Relaxed crystal structures

Fe2Be (Cmcm), relaxed in PBEsol:
{"group": "Cmcm", "cell": {"a": 2.725, "b": 11.229, "c": 3.813}, "sites": [["Be", "4c", 0, 0.0952, 0.25], ["Fe", "4c", 0, 0.4302, 0.25], ["Fe", "4c", 0, 0.7554, 0.25]]}
